Relaxed surfaces of NbGaSi (Cmcm)

Miller indices refer to the conventional cell with roughly a = 3.6 Å, b = 14.1 Å, c = 3.6 Å. A slab's termination, or an adsorbate's site, needn't be the most stable one. Unless it was free, the lattice is the bulk crystal's, which may come from another functional.

A (010) slab with O added as an adsorbate (16 Ga, 16 Nb, 1 O and 16 Si atoms), relaxed in RPBE with the first 24 atoms held:
49
Lattice="0 7.3536 0 -7.3001 -3.6768 0 0 0 27.3743" pbc="T T F"
Si -3.65 0.919 6.244
Si 0 0.919 6.244
Si -3.65 4.596 6.244
Si 0 4.596 6.244
Nb -5.475 -0.919 6.691
Nb -1.825 -0.919 6.691
Nb -5.475 2.758 6.691
Nb -1.825 2.758 6.691
Ga -5.475 -2.758 8.856
Ga -3.65 -0.919 8.857
Ga -5.475 0.919 8.856
Ga -1.825 0.919 8.856
Ga -3.65 2.758 8.857
Ga 0 2.758 8.857
Ga -1.825 4.596 8.856
Ga 0 6.434 8.857
Nb -3.65 0.919 11.072
Nb 0 0.919 11.072
Nb -3.65 4.596 11.072
Nb 0 4.596 11.072
Si -5.475 -0.919 11.607
Si -1.825 -0.919 11.607
Si -5.475 2.758 11.607
Si -1.825 2.758 11.607
Si -5.474 -2.758 13.273
Si -5.475 0.92 13.27
Si -1.825 0.92 13.27
Si -1.826 4.596 13.273
Nb -3.65 -0.913 13.791
Nb -7.298 2.757 13.789
Nb -3.65 2.759 13.801
Nb -0.002 2.757 13.789
Ga -5.483 -0.906 15.996
Ga -1.817 -0.906 15.996
Ga -7.298 0.923 15.993
Ga -3.65 0.931 16.016
Ga -0.002 0.923 15.993
Ga -5.479 2.76 16.041
Ga -1.821 2.76 16.041
Ga -3.65 4.597 16.007
Nb -5.525 -2.739 18.155
Nb -5.453 0.896 18.194
Nb -1.847 0.896 18.194
Nb -1.775 4.615 18.155
Si -3.65 -0.99 18.393
Si -7.283 2.783 18.634
Si -0.017 2.783 18.634
Si -3.65 3.047 19.025
O -3.65 1.478 19.591

A (010) slab with O added as an adsorbate (16 Ga, 16 Nb, 1 O and 16 Si atoms), relaxed in RPBE with the first 24 atoms held:
49
Lattice="0 7.3536 0 -7.3001 -3.6768 0 0 0 27.3743" pbc="T T F"
Si -3.65 0.919 6.244
Si 0 0.919 6.244
Si -3.65 4.596 6.244
Si 0 4.596 6.244
Nb -5.475 -0.919 6.691
Nb -1.825 -0.919 6.691
Nb -5.475 2.758 6.691
Nb -1.825 2.758 6.691
Ga -5.475 -2.758 8.856
Ga -3.65 -0.919 8.857
Ga -5.475 0.919 8.856
Ga -1.825 0.919 8.856
Ga -3.65 2.758 8.857
Ga 0 2.758 8.857
Ga -1.825 4.596 8.856
Ga 0 6.434 8.857
Nb -3.65 0.919 11.072
Nb 0 0.919 11.072
Nb -3.65 4.596 11.072
Nb 0 4.596 11.072
Si -5.475 -0.919 11.607
Si -1.825 -0.919 11.607
Si -5.475 2.758 11.607
Si -1.825 2.758 11.607
Si -5.475 -2.758 13.262
Si -5.475 0.919 13.274
Si -1.819 0.919 13.275
Si -1.831 4.596 13.275
Nb -7.296 -0.918 13.79
Nb -3.654 -0.918 13.79
Nb -7.296 2.757 13.79
Nb -3.654 2.757 13.79
Ga -7.277 -2.758 16.015
Ga -5.475 -0.913 16.013
Ga -1.825 -0.919 15.999
Ga -3.636 0.919 15.998
Ga -5.475 2.752 16.013
Ga -1.825 2.758 15.999
Ga -3.673 4.596 16.015
Ga -0.014 4.596 15.998
Nb -1.789 0.919 18.148
Nb -1.861 4.596 18.148
Nb -5.475 0.919 18.183
Si -3.614 -0.871 18.612
Si -3.614 2.709 18.612
Si -0.036 2.806 18.612
Si -0.036 6.386 18.612
Nb -5.475 -2.758 18.884
O -5.475 -2.758 20.607

A (010) slab (16 Ga, 16 Nb and 16 Si atoms), relaxed in RPBE with the first 24 atoms held:
48
Lattice="0 7.3536 0 -7.3001 -3.6768 0 0 0 27.3743" pbc="T T F"
Si -3.65 0.919 6.244
Si 0 0.919 6.244
Si -3.65 4.596 6.244
Si 0 4.596 6.244
Nb -5.475 -0.919 6.691
Nb -1.825 -0.919 6.691
Nb -5.475 2.758 6.691
Nb -1.825 2.758 6.691
Ga -5.475 -2.758 8.856
Ga -3.65 -0.919 8.857
Ga -5.475 0.919 8.856
Ga -1.825 0.919 8.856
Ga -3.65 2.758 8.857
Ga 0 2.758 8.857
Ga -1.825 4.596 8.856
Ga 0 6.434 8.857
Nb -3.65 0.919 11.072
Nb 0 0.919 11.072
Nb -3.65 4.596 11.072
Nb 0 4.596 11.072
Si -5.475 -0.919 11.607
Si -1.825 -0.919 11.607
Si -5.475 2.758 11.607
Si -1.825 2.758 11.607
Si -5.475 -2.758 13.27
Si -5.475 0.919 13.27
Si -1.825 0.919 13.27
Si -1.825 4.596 13.27
Nb -3.65 -0.919 13.799
Nb -3.65 2.758 13.8
Nb 0 2.758 13.801
Nb 0 6.435 13.801
Ga -5.477 -0.918 16.014
Ga -1.823 -0.918 16.014
Ga -3.65 0.918 16.015
Ga 0 0.92 16.015
Ga -5.474 2.759 16.018
Ga -1.826 2.759 16.018
Ga -3.65 4.599 16.016
Ga 0 4.597 16.015
Nb -5.476 -2.753 18.179
Nb -5.476 0.919 18.179
Nb -1.824 0.919 18.179
Nb -1.824 4.6 18.179
Si -3.65 -0.915 18.622
Si -7.299 2.76 18.629
Si -3.65 2.762 18.629
Si -0.001 2.76 18.629

A (131) slab with O added as an adsorbate (16 Ga, 16 Nb, 1 O and 16 Si atoms), relaxed in RPBE with the first 24 atoms held:
49
Lattice="3.8573 8.1182 0 -10.3618 0 0 0 0 21.9451" pbc="T T F"
Si -7.184 3.036 6.091
Si -2.003 3.036 6.091
Ga -3.317 5.934 6.104
Ga 1.863 5.934 6.104
Ga -5.883 5.983 6.084
Ga -0.702 5.983 6.084
Si -5.899 0.9 6.274
Si -0.718 0.9 6.274
Nb -8.462 0.495 6.437
Nb -3.281 0.495 6.437
Nb -4.575 3.25 6.54
Nb 0.606 3.25 6.54
Si -4.59 1.613 8.486
Si 0.591 1.613 8.486
Ga -5.852 4.717 8.531
Ga -3.262 4.682 8.521
Ga -0.671 4.717 8.531
Ga 1.919 4.682 8.521
Nb -1.986 7.259 8.467
Nb 3.195 7.259 8.467
Nb -7.143 2.099 8.655
Nb -1.962 2.099 8.655
Si -4.571 7.64 8.758
Si 0.61 7.64 8.758
Si -7.114 0.484 10.667
Si -1.939 0.452 10.682
Nb -4.536 6.026 10.786
Nb 0.653 6.01 10.815
Ga -8.412 3.441 10.892
Ga -5.83 3.403 10.913
Ga -0.661 3.424 10.859
Nb -9.7 0.881 10.988
Nb -4.517 0.862 10.954
Ga -3.253 3.408 10.993
Si -7.089 6.51 10.984
Si -1.917 6.511 10.973
Nb -1.917 4.852 12.907
Nb -7.1 4.895 12.967
Nb -3.237 7.711 13.002
Si -5.749 7.249 13.121
Si -0.653 7.242 13.115
Nb 1.949 7.586 13.054
Ga -0.709 2.142 13.25
Ga -8.376 2.169 13.305
Si 0.615 4.766 13.327
Ga -5.798 2.167 13.381
Si -4.465 5.149 13.364
Ga -3.247 2.097 13.45
O 1.775 5.706 14.227

A (131) slab with O added as an adsorbate (16 Ga, 16 Nb, 1 O and 16 Si atoms), relaxed in RPBE with the first 24 atoms held:
49
Lattice="3.8573 8.1182 0 -10.3618 0 0 0 0 21.9451" pbc="T T F"
Si -7.184 3.036 6.091
Si -2.003 3.036 6.091
Ga -3.317 5.934 6.104
Ga 1.863 5.934 6.104
Ga -5.883 5.983 6.084
Ga -0.702 5.983 6.084
Si -5.899 0.9 6.274
Si -0.718 0.9 6.274
Nb -8.462 0.495 6.437
Nb -3.281 0.495 6.437
Nb -4.575 3.25 6.54
Nb 0.606 3.25 6.54
Si -4.59 1.613 8.486
Si 0.591 1.613 8.486
Ga -5.852 4.717 8.531
Ga -3.262 4.682 8.521
Ga -0.671 4.717 8.531
Ga 1.919 4.682 8.521
Nb -1.986 7.259 8.467
Nb 3.195 7.259 8.467
Nb -7.143 2.099 8.655
Nb -1.962 2.099 8.655
Si -4.571 7.64 8.758
Si 0.61 7.64 8.758
Si -7.136 0.456 10.671
Si -1.929 0.469 10.681
Ga -0.674 3.48 10.825
Nb -4.541 6.014 10.781
Nb 0.658 6 10.774
Ga -5.82 3.372 10.867
Ga -8.422 3.453 10.883
Nb -4.528 0.823 10.99
Nb -9.714 0.899 11.004
Si -7.099 6.5 10.957
Si -1.919 6.489 10.963
Ga -3.251 3.377 11.095
Nb -7.057 4.809 12.869
Nb -1.895 4.933 12.974
Nb -3.222 7.634 13.034
Nb 2.04 7.681 13.032
Si -5.76 7.145 13.104
Si -0.39 7.316 13.131
Ga -8.265 2.131 13.192
Ga -0.741 2.291 13.158
Si -4.492 5.001 13.303
Si 0.793 5.119 13.349
Ga -5.712 2.323 13.42
Ga -3.243 1.913 13.681
O -1.67 6.863 14.165

A (131) slab (16 Ga, 16 Nb and 16 Si atoms), relaxed in RPBE with the first 24 atoms held:
48
Lattice="3.8573 8.1182 0 -10.3618 0 0 0 0 21.9451" pbc="T T F"
Si -7.184 3.036 6.091
Si -2.003 3.036 6.091
Ga -3.317 5.934 6.104
Ga 1.863 5.934 6.104
Ga -5.883 5.983 6.084
Ga -0.702 5.983 6.084
Si -5.899 0.9 6.274
Si -0.718 0.9 6.274
Nb -8.462 0.495 6.437
Nb -3.281 0.495 6.437
Nb -4.575 3.25 6.54
Nb 0.606 3.25 6.54
Si -4.59 1.613 8.486
Si 0.591 1.613 8.486
Ga -5.852 4.717 8.531
Ga -3.262 4.682 8.521
Ga -0.671 4.717 8.531
Ga 1.919 4.682 8.521
Nb -1.986 7.259 8.467
Nb 3.195 7.259 8.467
Nb -7.143 2.099 8.655
Nb -1.962 2.099 8.655
Si -4.571 7.64 8.758
Si 0.61 7.64 8.758
Si -7.095 0.447 10.671
Si -1.928 0.471 10.688
Ga -8.399 3.497 10.849
Nb -4.537 6.01 10.774
Nb 0.659 6.011 10.791
Ga -3.231 3.403 10.901
Ga -0.622 3.447 10.87
Si -1.905 6.49 10.945
Nb -4.503 0.828 10.967
Nb -9.677 0.897 11
Si -7.076 6.536 10.951
Ga -5.796 3.34 11.128
Nb -1.95 4.848 12.89
Nb -7.147 4.953 12.915
Nb -3.221 7.584 13.014
Nb 1.939 7.619 13.016
Ga -0.792 2.108 13.148
Ga -7.938 2.196 13.099
Si -0.612 7.152 13.172
Si -5.788 7.262 13.175
Si 0.654 5.044 13.35
Si -4.537 5.134 13.386
Ga -3.331 2.463 13.458
Ga -5.463 1.388 13.978

A (151) slab (10 Ga, 10 Nb and 10 Si atoms), relaxed in RPBE:
30
Lattice="5.1809 0 0 1.248 9.6304 0 0 0 24.3747" pbc="T T F"
Ga 3.121 8.35 7.835
Nb 1.893 1.331 8.199
Si 4.454 1.713 8.157
Si 3.17 3.794 8.416
Nb 0.593 3.929 8.942
Ga 4.502 6.491 9.027
Ga 1.839 6.47 9.106
Nb 5.795 9.082 9.852
Si 3.2 9.506 10.291
Si 0.557 1.871 10.432
Nb 3.194 2.298 10.729
Ga 1.905 4.814 11.191
Ga 4.486 4.854 11.192
Nb 3.192 7.306 11.685
Si 5.777 7.69 12.027
Si 3.261 0.199 12.348
Nb 0.665 0.582 12.689
Ga 4.552 3.035 13.183
Ga 1.953 3.074 13.184
Nb 5.845 5.59 13.645
Si 3.3 6.018 13.943
Si 1.905 8.013 14.084
Nb 4.491 8.437 14.522
Ga 2.019 1.419 15.269
Ga 4.536 1.397 15.348
Nb 3.264 3.959 15.433
Si 0.687 4.095 15.959
Si 4.584 6.176 16.218
Nb 1.965 6.557 16.176
Ga 1.984 9.169 16.54

A (151) slab with O added as an adsorbate (20 Ga, 20 Nb, 1 O and 20 Si atoms), relaxed in RPBE with the first 30 atoms held:
61
Lattice="-10.3618 0 0 3.9329 -9.6304 0 0 0 24.3747" pbc="T T F"
Ga -8.489 -1.28 6.585
Ga -3.308 -1.28 6.585
Nb -4.536 -8.299 6.949
Nb 0.645 -8.299 6.949
Si -1.975 -7.918 6.907
Si 3.206 -7.918 6.907
Si -3.259 -5.837 7.166
Si 1.922 -5.837 7.166
Nb -5.836 -5.701 7.692
Nb -0.655 -5.701 7.692
Ga -7.108 -3.139 7.777
Ga -1.927 -3.139 7.777
Ga -4.59 -3.16 7.856
Ga 0.591 -3.16 7.856
Nb -5.815 -0.549 8.602
Nb -0.634 -0.549 8.602
Si -8.41 -0.125 9.041
Si -3.229 -0.125 9.041
Si -5.872 -7.76 9.182
Si -0.691 -7.76 9.182
Nb -3.235 -7.332 9.479
Nb 1.946 -7.332 9.479
Ga -7.123 -4.777 9.942
Ga -4.524 -4.816 9.941
Ga -1.942 -4.777 9.942
Ga 0.657 -4.816 9.941
Nb -8.417 -2.324 10.435
Nb -3.236 -2.324 10.435
Si -5.833 -1.941 10.777
Si -0.652 -1.941 10.777
Si -3.158 -9.437 11.076
Si 2.02 -9.44 11.092
Nb -0.58 -9.05 11.445
Nb -5.748 -9.041 11.442
Ga -7.068 -6.596 11.92
Ga -4.472 -6.553 11.923
Ga -1.879 -6.59 11.929
Ga 0.697 -6.561 11.933
Nb -5.755 -4.052 12.413
Nb -0.581 -4.032 12.395
Si -8.319 -3.62 12.685
Si -3.125 -3.622 12.71
Si -9.703 -1.605 12.837
Si -4.523 -1.634 12.817
Nb -7.11 -1.17 13.262
Nb -1.948 -1.192 13.284
Ga -4.441 -8.223 14.009
Ga 3.271 -8.275 14.063
Ga -1.921 -8.237 14.071
Ga 0.748 -8.187 14.052
Nb -3.158 -5.659 14.245
Nb 1.997 -5.67 14.178
Si -5.843 -5.719 14.605
Si -0.547 -5.502 14.73
Si -7.082 -3.404 14.915
Si -1.826 -3.403 14.932
Nb -4.483 -3.122 14.947
Nb 0.688 -3.033 14.936
Ga -4.472 -0.48 15.247
Ga -9.626 -0.455 15.33
O -4.65 -5.158 15.723

A (151) slab with O added as an adsorbate (20 Ga, 20 Nb, 1 O and 20 Si atoms), relaxed in RPBE with the first 30 atoms held:
61
Lattice="-10.3618 0 0 3.9329 -9.6304 0 0 0 24.3747" pbc="T T F"
Ga -8.489 -1.28 6.585
Ga -3.308 -1.28 6.585
Nb -4.536 -8.299 6.949
Nb 0.645 -8.299 6.949
Si -1.975 -7.918 6.907
Si 3.206 -7.918 6.907
Si -3.259 -5.837 7.166
Si 1.922 -5.837 7.166
Nb -5.836 -5.701 7.692
Nb -0.655 -5.701 7.692
Ga -7.108 -3.139 7.777
Ga -1.927 -3.139 7.777
Ga -4.59 -3.16 7.856
Ga 0.591 -3.16 7.856
Nb -5.815 -0.549 8.602
Nb -0.634 -0.549 8.602
Si -8.41 -0.125 9.041
Si -3.229 -0.125 9.041
Si -5.872 -7.76 9.182
Si -0.691 -7.76 9.182
Nb -3.235 -7.332 9.479
Nb 1.946 -7.332 9.479
Ga -7.123 -4.777 9.942
Ga -4.524 -4.816 9.941
Ga -1.942 -4.777 9.942
Ga 0.657 -4.816 9.941
Nb -8.417 -2.324 10.435
Nb -3.236 -2.324 10.435
Si -5.833 -1.941 10.777
Si -0.652 -1.941 10.777
Si -3.164 -9.438 11.097
Si 2.009 -9.439 11.096
Nb -5.761 -9.053 11.44
Nb -0.586 -9.061 11.455
Ga -7.06 -6.599 11.925
Ga -4.48 -6.562 11.937
Ga -1.892 -6.584 11.926
Ga 0.696 -6.547 11.924
Nb -5.774 -4.05 12.373
Nb -0.596 -4.035 12.39
Si -8.324 -3.615 12.688
Si -3.151 -3.635 12.702
Si -4.525 -1.684 12.827
Si 0.654 -1.605 12.846
Nb -7.102 -1.192 13.301
Nb -1.957 -1.191 13.289
Ga -4.416 -8.242 14.011
Ga 0.81 -8.172 14.006
Ga -1.911 -8.176 14.08
Ga 3.314 -8.22 14.104
Nb -3.163 -5.694 14.19
Nb 2.031 -5.675 14.181
Si -5.725 -5.529 14.691
Si -0.543 -5.536 14.704
Si -7.019 -3.471 14.893
Si -1.844 -3.463 14.874
Nb 0.71 -3.047 14.93
Ga -4.454 -0.384 15.094
Ga -9.643 -0.453 15.334
Nb -4.46 -3.028 15.389
O -4.354 -2.99 17.123

A (151) slab with O added as an adsorbate (20 Ga, 20 Nb, 1 O and 20 Si atoms), relaxed in RPBE with the first 30 atoms held:
61
Lattice="-10.3618 0 0 3.9329 -9.6304 0 0 0 24.3747" pbc="T T F"
Ga -8.489 -1.28 6.585
Ga -3.308 -1.28 6.585
Nb -4.536 -8.299 6.949
Nb 0.645 -8.299 6.949
Si -1.975 -7.918 6.907
Si 3.206 -7.918 6.907
Si -3.259 -5.837 7.166
Si 1.922 -5.837 7.166
Nb -5.836 -5.701 7.692
Nb -0.655 -5.701 7.692
Ga -7.108 -3.139 7.777
Ga -1.927 -3.139 7.777
Ga -4.59 -3.16 7.856
Ga 0.591 -3.16 7.856
Nb -5.815 -0.549 8.602
Nb -0.634 -0.549 8.602
Si -8.41 -0.125 9.041
Si -3.229 -0.125 9.041
Si -5.872 -7.76 9.182
Si -0.691 -7.76 9.182
Nb -3.235 -7.332 9.479
Nb 1.946 -7.332 9.479
Ga -7.123 -4.777 9.942
Ga -4.524 -4.816 9.941
Ga -1.942 -4.777 9.942
Ga 0.657 -4.816 9.941
Nb -8.417 -2.324 10.435
Nb -3.236 -2.324 10.435
Si -5.833 -1.941 10.777
Si -0.652 -1.941 10.777
Si -3.168 -9.437 11.092
Si 2.019 -9.439 11.091
Nb -0.578 -9.055 11.427
Nb -5.765 -9.045 11.448
Ga -7.071 -6.586 11.946
Ga -1.877 -6.609 11.928
Ga 0.698 -6.565 11.927
Ga -4.485 -6.542 11.919
Nb -5.765 -4.037 12.38
Nb -0.582 -4.036 12.476
Si -8.306 -3.632 12.683
Si -3.148 -3.63 12.681
Si -9.689 -1.633 12.822
Si -4.519 -1.614 12.83
Nb -7.115 -1.181 13.284
Nb -1.936 -1.215 13.28
Ga 0.775 -8.267 13.994
Ga -4.399 -8.16 13.993
Ga -1.885 -8.273 14.086
Ga 3.283 -8.224 14.104
Nb -3.156 -5.675 14.187
Nb 1.988 -5.67 14.19
Si -0.587 -5.784 14.569
Si -5.743 -5.509 14.719
Si -7.042 -3.421 14.935
Nb -4.483 -3.057 14.913
Nb 0.711 -3.059 15.025
Si -1.942 -3.466 15.059
Ga -9.552 -0.419 15.204
Ga -4.452 -0.469 15.328
O -0.733 -3.331 16.286
